Relaxed crystal structures

GdMg (P4/mmm), relaxed in r2SCAN:
{"group": "P4/mmm", "cell": {"a": 3.95, "c": 3.622}, "sites": [["Gd", "1a", 0, 0, 0], ["Mg", "1d", 0.5, 0.5, 0.5]]}

GdCd (Pm-3m), relaxed in r2SCAN:
{"group": "Pm-3m", "cell": {"a": 3.758}, "sites": [["Gd", "1a", 0, 0, 0], ["Cd", "1b", 0.5, 0.5, 0.5]]}

GdAl (Pm-3m), relaxed in r2SCAN:
{"group": "Pm-3m", "cell": {"a": 3.634}, "sites": [["Gd", "1a", 0, 0, 0], ["Al", "1b", 0.5, 0.5, 0.5]]}

GdIn (P4/mmm), relaxed in r2SCAN:
{"group": "P4/mmm", "cell": {"a": 3.446, "c": 4.531}, "sites": [["Gd", "1a", 0, 0, 0], ["In", "1d", 0.5, 0.5, 0.5]]}

YIn (P4/mmm), no spin, relaxed in r2SCAN:
{"group": "P4/mmm", "cell": {"a": 3.511, "c": 4.278}, "sites": [["Y", "1a", 0, 0, 0], ["In", "1d", 0.5, 0.5, 0.5]]}

GdHg (Pm-3m), relaxed in r2SCAN:
{"group": "Pm-3m", "cell": {"a": 3.731}, "sites": [["Gd", "1a", 0, 0, 0], ["Hg", "1b", 0.5, 0.5, 0.5]]}

YHg (Pm-3m), no spin, relaxed in r2SCAN:
{"group": "Pm-3m", "cell": {"a": 3.705}, "sites": [["Y", "1a", 0, 0, 0], ["Hg", "1b", 0.5, 0.5, 0.5]]}

Gd3In (Pm-3m), relaxed in PBE:
{"group": "Pm-3m", "cell": {"a": 4.9}, "sites": [["In", "1a", 0, 0, 0], ["Gd", "3c", 0, 0.5, 0.5]]}

Gd3In (Pm-3m), relaxed in r2SCAN:
{"group": "Pm-3m", "cell": {"a": 4.887}, "sites": [["In", "1a", 0, 0, 0], ["Gd", "3c", 0, 0.5, 0.5]]}

GdMg3 (Pm-3m), relaxed in PBE:
{"group": "Pm-3m", "cell": {"a": 4.694}, "sites": [["Gd", "1a", 0, 0, 0], ["Mg", "3c", 0, 0.5, 0.5]]}

GdMg3 (Pm-3m), relaxed in r2SCAN:
{"group": "Pm-3m", "cell": {"a": 4.693}, "sites": [["Gd", "1a", 0, 0, 0], ["Mg", "3c", 0, 0.5, 0.5]]}

GdTl (P4/mmm), relaxed in r2SCAN:
{"group": "P4/mmm", "cell": {"a": 3.482, "c": 4.522}, "sites": [["Gd", "1a", 0, 0, 0], ["Tl", "1d", 0.5, 0.5, 0.5]]}
